Relaxed structures from a DFT study of Ti on Si's site at the 30° Shockley partial in Si (Fd-3m)

They can include metastable forms and reference structures, such as a clean host or a free molecule. Learned potentials proposed many of the starting structures, and made any amorphous part.

The defect in the dipole's cell (Si575Ti), relaxed in r2SCAN:
576
Lattice="20.5541 -18.8822 0.9265 19.5229 18.8822 -0.7957 0 0 15.3992" pbc="T T T"
Si 11.992 9.031 -0.321
Si 27.572 9.815 -0.264
Si 16.502 5.888 -0.152
Si 25.389 6.666 -0.163
Si 25.366 9.015 -0.18
Si 14.228 9.826 -0.215
Si 14.245 12.2 -0.21
Si 16.554 3.532 -0.081
Si 23.234 3.527 -0.056
Si 23.178 5.88 -0.117
Si 18.727 6.668 -0.12
Si 18.707 9.025 -0.142
Si 20.931 9.805 -0.134
Si 20.938 12.162 -0.112
Si 23.158 12.946 -0.134
Si 16.491 12.964 -0.132
Si 16.541 15.325 -0.073
Si 23.192 15.303 -0.073
Si 21.025 2.739 -0.037
Si 18.787 16.109 -0.035
Si 12.382 -0.412 0.142
Si 18.922 -0.397 0.086
Si 14.554 0.389 0.071
Si 21.13 0.386 0.071
Si 12.423 -2.78 0.266
Si 25.751 -2.756 0.272
Si 28.087 -6.669 0.411
Si 10.289 -6.037 0.435
Si 10.284 -3.728 0.435
Si 30.322 -5.848 0.512
Si 30.327 -3.462 0.463
Si 8.05 -6.733 0.553
Si 5.876 -2.775 0.667
Si 32.59 -2.699 0.802
Si 5.953 -0.394 0.84
Si 3.79 0.407 0.925
Si 39.508 -0.402 1.03
Si 37.301 0.399 1.053
Si 32.785 -0.345 1.197
Si 4.064 2.761 1.155
Si 6.332 3.527 1.24
Si 6.377 5.891 1.317
Si 33.112 3.614 1.423
Si 33.133 5.951 1.479
Si 8.627 6.644 1.519
Si 28.689 6.747 1.644
Si 10.876 9.836 1.581
Si 9.186 -0.625 1.716
Si 10.953 2.693 1.681
Si 30.904 2.889 1.688
Si 13.138 5.88 1.68
Si 15.356 9.035 1.723
Si 28.684 9.077 1.651
Si 13.177 3.516 1.764
Si 26.547 3.547 1.817
Si 19.845 5.881 1.815
Si 26.504 5.9 1.758
Si 15.368 6.672 1.755
Si 22.063 6.663 1.808
Si 22.039 9.016 1.789
Si 17.589 9.812 1.777
Si 24.255 9.797 1.754
Si 24.254 12.146 1.774
Si 17.603 12.172 1.795
Si 19.834 12.953 1.819
Si 17.684 2.745 1.868
Si 24.35 2.745 1.876
Si 19.902 3.526 1.877
Si 19.882 15.311 1.882
Si 22.109 16.104 1.873
Si 15.602 -0.399 2.045
Si 22.259 -0.403 2.002
Si 28.813 -0.384 1.991
Si 11.247 0.366 2.038
Si 17.808 0.393 2.01
Si 24.456 0.39 1.982
Si 17.955 -16.12 2.079
Si 20.183 -15.325 2.067
Si 20.237 -12.967 2.144
Si 20.177 -3.537 2.12
Si 15.728 -2.752 2.131
Si 22.393 -2.756 2.13
Si 15.822 -12.156 2.199
Si 22.467 -12.183 2.164
Si 15.822 -9.808 2.228
Si 22.485 -9.823 2.197
Si 18.038 -9.026 2.191
Si 24.718 -9.045 2.246
Si 18.015 -6.674 2.181
Si 24.707 -6.683 2.228
Si 13.572 -5.902 2.244
Si 20.232 -5.892 2.173
Si 13.529 -3.55 2.194
Si 26.9 -3.533 2.234
Si 26.938 -5.896 2.307
Si 9.169 -2.885 2.326
Si 29.124 -2.712 2.315
Si 30.877 0.618 2.258
Si 29.201 -9.856 2.404
Si 11.388 -9.059 2.353
Si 11.376 -6.722 2.373
Si 31.451 -6.665 2.466
Si 6.943 -5.96 2.498
Si 6.96 -3.62 2.542
Si 33.697 -5.901 2.643
Si 33.741 -3.536 2.704
Si 7.253 0.362 2.694
Si 36.008 -2.771 2.795
Si 2.712 -0.408 2.836
Si 0.52 0.398 2.87
Si 36.278 -0.414 2.994
Si 34.112 0.391 3.044
Si 7.477 2.703 3.149
Si 34.199 2.766 3.29
Si 32.029 6.721 3.425
Si 9.748 3.43 3.536
Si 9.754 5.821 3.478
Si 11.994 9.026 3.532
Si 29.794 3.723 3.58
Si 29.79 6.032 3.563
Si 11.989 6.646 3.579
Si 14.233 9.81 3.64
Si 27.577 9.825 3.599
Si 14.322 2.738 3.732
Si 27.658 2.768 3.739
Si 16.496 5.889 3.701
Si 23.181 5.884 3.736
Si 18.724 6.667 3.732
Si 25.391 6.677 3.688
Si 18.705 9.025 3.708
Si 25.367 9.027 3.674
Si 20.931 9.807 3.717
Si 14.256 12.176 3.652
Si 20.942 12.165 3.737
Si 23.166 12.948 3.715
Si 16.497 12.952 3.725
Si 21.028 2.742 3.815
Si 16.549 3.529 3.773
Si 23.235 3.53 3.796
Si 16.552 15.311 3.791
Si 23.21 15.307 3.774
Si 18.791 16.104 3.823
Si 18.953 -0.395 3.932
Si 25.524 -0.402 3.943
Si 21.154 0.389 3.921
Si 27.695 0.4 3.888
Si 21.275 -16.118 3.981
Si 16.883 -15.314 4.031
Si 23.517 -15.325 4.013
Si 19.056 -2.749 4.034
Si 12.23 -0.427 4.049
Si 14.445 0.387 3.953
Si 16.918 -12.958 4.104
Si 23.576 -12.966 4.091
Si 19.138 -12.173 4.079
Si 19.146 -9.816 4.112
Si 21.369 -9.035 4.118
Si 21.35 -6.679 4.106
Si 16.903 -5.891 4.107
Si 23.576 -5.901 4.137
Si 16.849 -3.539 4.056
Si 23.525 -3.545 4.076
Si 12.416 -2.773 4.124
Si 25.744 -2.75 4.121
Si 25.818 -12.191 4.159
Si 12.51 -9.83 4.247
Si 25.844 -9.824 4.184
Si 14.715 -9.027 4.164
Si 14.693 -6.678 4.157
Si 28.084 -9.044 4.301
Si 28.093 -6.664 4.256
Si 10.244 -5.911 4.295
Si 10.225 -3.551 4.3
Si 30.346 -3.455 4.294
Si 8.042 -6.715 4.414
Si 30.331 -5.844 4.352
Si 5.915 -2.798 4.511
Si 32.635 -2.739 4.629
Si 6.124 -0.434 4.63
Si 3.913 0.388 4.732
Si 30.941 0.612 4.723
Si 33.003 -0.406 4.947
Si 39.515 -0.41 4.92
Si 37.335 0.398 4.96
Si 4.081 2.752 4.995
Si 6.345 3.516 5.073
Si 33.141 3.615 5.243
Si 6.385 5.884 5.159
Si 33.144 5.951 5.32
Si 30.944 2.862 5.398
Si 8.631 6.642 5.363
Si 10.875 9.84 5.429
Si 10.924 2.679 5.546
Si 13.128 5.869 5.536
Si 28.696 6.731 5.52
Si 28.688 9.065 5.513
Si 13.161 3.501 5.619
Si 26.503 5.899 5.609
Si 15.362 6.664 5.61
Si 15.354 9.029 5.582
Si 22.037 9.016 5.641
Si 17.589 9.807 5.631
Si 24.254 9.795 5.61
Si 24.248 12.144 5.632
Si 29.003 -0.357 5.728
Si 17.69 2.747 5.718
Si 24.349 2.743 5.729
Si 19.908 3.528 5.73
Si 26.545 3.547 5.658
Si 19.847 5.883 5.666
Si 22.065 6.663 5.66
Si 17.607 12.166 5.652
Si 19.838 12.952 5.671
Si 19.89 15.31 5.735
Si 22.119 16.105 5.719
Si 17.832 0.395 5.838
Si 17.964 -16.117 5.935
Si 20.188 -15.318 5.922
Si 15.635 -0.399 5.854
Si 22.251 -0.403 5.873
Si 24.447 0.39 5.86
Si 20.239 -12.961 5.996
Si 15.83 -12.153 6.044
Si 22.468 -12.175 6.016
Si 22.488 -9.815 6.047
Si 18.041 -9.025 6.043
Si 18.015 -6.672 6.035
Si 20.232 -5.891 6.025
Si 13.535 -3.554 6.043
Si 20.176 -3.537 5.972
Si 15.732 -2.753 5.974
Si 22.393 -2.756 5.982
Si 11.09 0.348 5.988
Si 15.825 -9.805 6.078
Si 24.722 -9.036 6.096
Si 24.717 -6.672 6.075
Si 13.577 -5.907 6.086
Si 26.923 -3.514 6.073
Si 29.159 -2.693 6.145
Si 11.389 -9.064 6.176
Si 11.379 -6.728 6.174
Si 26.952 -5.882 6.152
Si 29.203 -9.857 6.252
Si 31.448 -6.66 6.316
Si 9.142 -2.874 6.306
Si 6.935 -5.96 6.364
Si 6.941 -3.623 6.427
Si 33.699 -5.913 6.497
Si 33.749 -3.553 6.558
Si 2.772 -0.407 6.648
Si 7.086 0.391 6.646
Si 36.008 -2.773 6.65
Si 0.579 0.397 6.706
Si 36.229 -0.41 6.868
Si 34.053 0.419 6.899
Si 9.139 -0.621 6.959
Si 7.447 2.721 7.019
Si 34.184 2.777 7.138
Si 9.746 5.828 7.332
Si 32.037 6.72 7.268
Si 9.732 3.44 7.392
Si 29.855 3.564 7.397
Si 29.836 5.918 7.395
Si 11.984 6.65 7.43
Si 11.992 9.03 7.382
Si 25.393 6.662 7.543
Si 25.367 9.013 7.527
Si 14.23 9.817 7.496
Si 27.573 9.812 7.452
Si 14.251 12.187 7.515
Si 14.333 2.736 7.578
Si 27.675 2.766 7.572
Si 16.553 3.534 7.621
Si 16.5 5.891 7.552
Si 23.181 5.879 7.59
Si 18.726 6.669 7.582
Si 18.705 9.026 7.562
Si 20.93 9.807 7.569
Si 20.936 12.164 7.592
Si 23.156 12.948 7.569
Si 16.496 12.956 7.577
Si 16.551 15.315 7.649
Si 23.19 15.305 7.631
Si 27.863 0.423 7.67
Si 21.032 2.74 7.67
Si 23.244 3.526 7.652
Si 18.795 16.107 7.674
Si 21.288 -16.118 7.829
Si 12.379 -0.412 7.842
Si 18.927 -0.397 7.795
Si 25.651 -0.398 7.755
Si 14.551 0.389 7.773
Si 21.136 0.386 7.783
Si 16.878 -15.316 7.882
Si 23.529 -15.326 7.855
Si 23.582 -12.966 7.935
Si 19.137 -12.173 7.93
Si 16.843 -3.536 7.908
Si 23.537 -3.537 7.921
Si 19.053 -2.75 7.886
Si 16.917 -12.959 7.953
Si 25.824 -12.196 8.004
Si 19.149 -9.816 7.962
Si 25.847 -9.826 8.031
Si 14.711 -9.031 8.013
Si 21.372 -9.032 7.969
Si 14.685 -6.681 8.009
Si 21.357 -6.675 7.955
Si 16.896 -5.89 7.959
Si 23.584 -5.895 7.984
Si 12.422 -2.779 7.967
Si 25.764 -2.75 7.962
Si 12.497 -9.816 8.094
Si 28.085 -9.044 8.149
Si 28.093 -6.663 8.104
Si 10.288 -6.035 8.137
Si 10.283 -3.727 8.136
Si 30.34 -3.442 8.144
Si 30.328 -5.836 8.204
Si 8.05 -6.734 8.264
Si 5.874 -2.773 8.371
Si 32.631 -2.759 8.478
Si 5.947 -0.392 8.546
Si 3.782 0.407 8.633
Si 33.011 -0.437 8.798
Si 39.544 -0.407 8.755
Si 37.352 0.396 8.803
Si 4.062 2.762 8.857
Si 6.331 3.527 8.94
Si 6.376 5.892 9.018
Si 33.144 3.6 9.113
Si 33.144 5.94 9.165
Si 8.626 6.646 9.218
Si 30.951 2.824 9.323
Si 28.721 6.689 9.339
Si 10.874 9.843 9.279
Si 9.183 -0.624 9.415
Si 10.95 2.693 9.38
Si 13.136 5.88 9.382
Si 15.354 9.035 9.435
Si 28.699 9.037 9.352
Si 31.068 0.514 9.548
Si 13.175 3.517 9.464
Si 26.583 3.528 9.515
Si 19.845 5.881 9.516
Si 26.52 5.885 9.461
Si 15.367 6.672 9.46
Si 22.063 6.662 9.51
Si 22.039 9.016 9.491
Si 17.587 9.813 9.482
Si 24.255 9.796 9.457
Si 24.254 12.146 9.476
Si 17.601 12.173 9.507
Si 19.832 12.954 9.525
Si 17.684 2.744 9.569
Si 24.376 2.738 9.582
Si 19.903 3.526 9.578
Si 19.88 15.312 9.593
Si 22.107 16.105 9.579
Si 15.599 -0.4 9.745
Si 22.299 -0.402 9.703
Si 28.91 -0.387 9.654
Si 11.244 0.367 9.738
Si 17.805 0.391 9.711
Si 24.517 0.385 9.674
Si 17.964 -16.117 9.785
Si 20.19 -15.321 9.77
Si 20.241 -12.964 9.845
Si 20.183 -3.535 9.819
Si 15.726 -2.754 9.831
Si 22.404 -2.756 9.828
Si 15.83 -12.158 9.896
Si 22.471 -12.18 9.864
Si 15.825 -9.809 9.926
Si 22.488 -9.82 9.896
Si 18.041 -9.026 9.89
Si 24.721 -9.042 9.944
Si 18.018 -6.673 9.88
Si 24.712 -6.679 9.924
Si 13.572 -5.906 9.943
Si 20.236 -5.89 9.872
Si 13.528 -3.553 9.893
Si 26.913 -3.531 9.922
Si 11.391 -9.065 10.049
Si 26.945 -5.895 10.003
Si 9.168 -2.884 10.027
Si 29.143 -2.721 10.018
Si 29.2 -9.853 10.104
Si 11.376 -6.727 10.072
Si 31.445 -6.655 10.168
Si 6.942 -5.958 10.202
Si 6.96 -3.619 10.245
Si 33.689 -5.885 10.358
Si 33.719 -3.515 10.44
Si 7.252 0.364 10.394
Si 35.995 -2.763 10.501
Si 2.71 -0.407 10.553
Si 0.518 0.397 10.601
Si 36.248 -0.405 10.717
Si 34.06 0.372 10.798
Si 7.477 2.705 10.849
Si 34.198 2.752 10.995
Si 32.051 6.708 11.119
Si 9.748 3.432 11.236
Si 9.753 5.824 11.177
Si 11.991 9.032 11.232
Si 29.87 3.635 11.304
Si 29.828 5.97 11.269
Si 11.988 6.65 11.278
Si 14.227 9.822 11.346
Si 27.584 9.808 11.291
Si 14.32 2.736 11.43
Si 16.495 5.886 11.401
Si 23.187 5.879 11.433
Si 18.722 6.666 11.431
Si 25.399 6.668 11.385
Si 18.705 9.024 11.409
Si 25.371 9.019 11.37
Si 20.93 9.807 11.417
Si 14.243 12.194 11.365
Si 20.942 12.165 11.438
Si 23.166 12.949 11.415
Si 16.486 12.964 11.431
Si 21.034 2.74 11.512
Si 27.688 2.749 11.46
Si 16.546 3.527 11.471
Si 23.244 3.525 11.493
Si 16.532 15.325 11.501
Si 23.212 15.307 11.475
Si 18.776 16.107 11.528
Si 18.96 -0.397 11.626
Si 21.167 0.387 11.612
Si 27.761 0.372 11.621
Si 21.272 -16.118 11.688
Si 16.878 -15.314 11.733
Si 23.515 -15.325 11.716
Si 19.059 -2.751 11.732
Si 12.228 -0.429 11.747
Si 25.57 -0.428 11.653
Si 14.441 0.386 11.651
Si 16.919 -12.957 11.805
Si 23.574 -12.966 11.792
Si 19.138 -12.172 11.779
Si 19.148 -9.815 11.812
Si 21.372 -9.034 11.818
Si 21.354 -6.676 11.806
Si 16.904 -5.894 11.806
Si 23.582 -5.901 11.836
Si 16.85 -3.541 11.755
Si 23.532 -3.543 11.775
Si 12.416 -2.775 11.823
Si 25.766 -2.775 11.825
Si 25.816 -12.192 11.86
Si 12.508 -9.84 11.942
Si 25.841 -9.825 11.884
Si 14.715 -9.033 11.862
Si 14.693 -6.683 11.855
Ti 30.268 0.987 11.854
Si 28.08 -9.046 12.001
Si 28.086 -6.668 11.958
Si 10.245 -5.915 11.993
Si 10.225 -3.554 11.999
Si 30.335 -3.458 12.012
Si 8.047 -6.727 12.109
Si 30.316 -5.842 12.054
Si 5.916 -2.794 12.211
Si 32.566 -2.611 12.313
Si 6.129 -0.432 12.333
Si 3.92 0.389 12.437
Si 32.547 -0.197 12.523
Si 39.471 -0.407 12.641
Si 37.273 0.397 12.695
Si 4.082 2.753 12.697
Si 6.345 3.517 12.774
Si 33.15 3.643 12.948
Si 6.385 5.885 12.859
Si 33.156 5.969 13.027
Si 8.631 6.644 13.064
Si 10.873 9.845 13.129
Si 10.924 2.68 13.245
Si 13.128 5.87 13.234
Si 28.708 6.701 13.217
Si 28.695 9.044 13.201
Si 31.001 2.844 13.275
Si 13.16 3.502 13.318
Si 26.508 5.89 13.306
Si 15.361 6.664 13.309
Si 15.353 9.028 13.279
Si 22.039 9.014 13.337
Si 17.587 9.809 13.329
Si 24.255 9.794 13.304
Si 24.25 12.143 13.328
Si 17.605 12.169 13.348
Si 17.689 2.745 13.413
Si 24.356 2.741 13.426
Si 19.905 3.527 13.423
Si 26.557 3.536 13.375
Si 19.848 5.881 13.362
Si 22.065 6.661 13.354
Si 19.836 12.953 13.369
Si 19.887 15.311 13.431
Si 22.117 16.105 13.417
Si 15.635 -0.401 13.549
Si 17.832 0.392 13.53
Si 17.946 -16.119 13.642
Si 20.175 -15.321 13.626
Si 22.261 -0.406 13.561
Si 29.126 -0.342 13.639
Si 24.463 0.388 13.56
Si 20.232 -12.964 13.698
Si 22.463 -12.178 13.717
Si 15.839 -12.141 13.746
Si 22.484 -9.819 13.747
Si 18.044 -9.02 13.742
Si 18.018 -6.669 13.734
Si 20.235 -5.89 13.724
Si 13.535 -3.557 13.741
Si 20.179 -3.536 13.67
Si 15.732 -2.755 13.672
Si 22.397 -2.758 13.68
Si 11.092 0.348 13.688
Si 15.83 -9.797 13.779
Si 24.718 -9.041 13.797
Si 24.712 -6.678 13.778
Si 13.577 -5.91 13.785
Si 26.922 -3.526 13.792
Si 11.391 -9.071 13.874
Si 11.38 -6.733 13.871
Si 26.945 -5.891 13.857
Si 29.151 -2.702 13.877
Si 29.201 -9.855 13.952
Si 31.439 -6.654 14.015
Si 9.144 -2.875 14.004
Si 6.937 -5.961 14.055
Si 6.943 -3.624 14.122
Si 33.672 -5.854 14.19
Si 33.69 -3.47 14.242
Si 35.962 -2.744 14.348
Si 2.769 -0.407 14.346
Si 7.094 0.392 14.345
Si 0.573 0.396 14.401
Si 36.035 -0.372 14.56
Si 33.778 0.433 14.561
Si 9.144 -0.622 14.659
Si 7.449 2.722 14.718
Si 34.143 2.769 14.854
Si 9.747 5.829 15.031
Si 32.031 6.725 14.975
Si 9.734 3.441 15.092
Si 29.82 5.95 15.131
Si 11.985 6.651 15.129
Si 29.829 3.612 15.153
Si 14.334 2.736 15.276
Si 27.662 2.757 15.299
Si 27.788 0.403 15.407
Si 21.285 -16.119 15.528
Si 25.597 -0.406 15.485
Si 16.849 -15.324 15.587
Si 23.526 -15.327 15.555
Si 23.579 -12.968 15.635
Si 19.128 -12.178 15.632
Si 16.843 -3.536 15.607
Si 23.528 -3.543 15.626
Si 19.052 -2.75 15.584
Si 16.905 -12.965 15.657
Si 25.822 -12.198 15.704
Si 19.144 -9.82 15.663
Si 25.844 -9.829 15.731
Si 14.71 -9.028 15.715
Si 21.368 -9.037 15.669
Si 14.684 -6.68 15.709
Si 21.352 -6.679 15.656
Si 16.896 -5.889 15.658
Si 23.578 -5.901 15.687
Si 12.496 -9.813 15.798
Si 28.082 -9.048 15.851
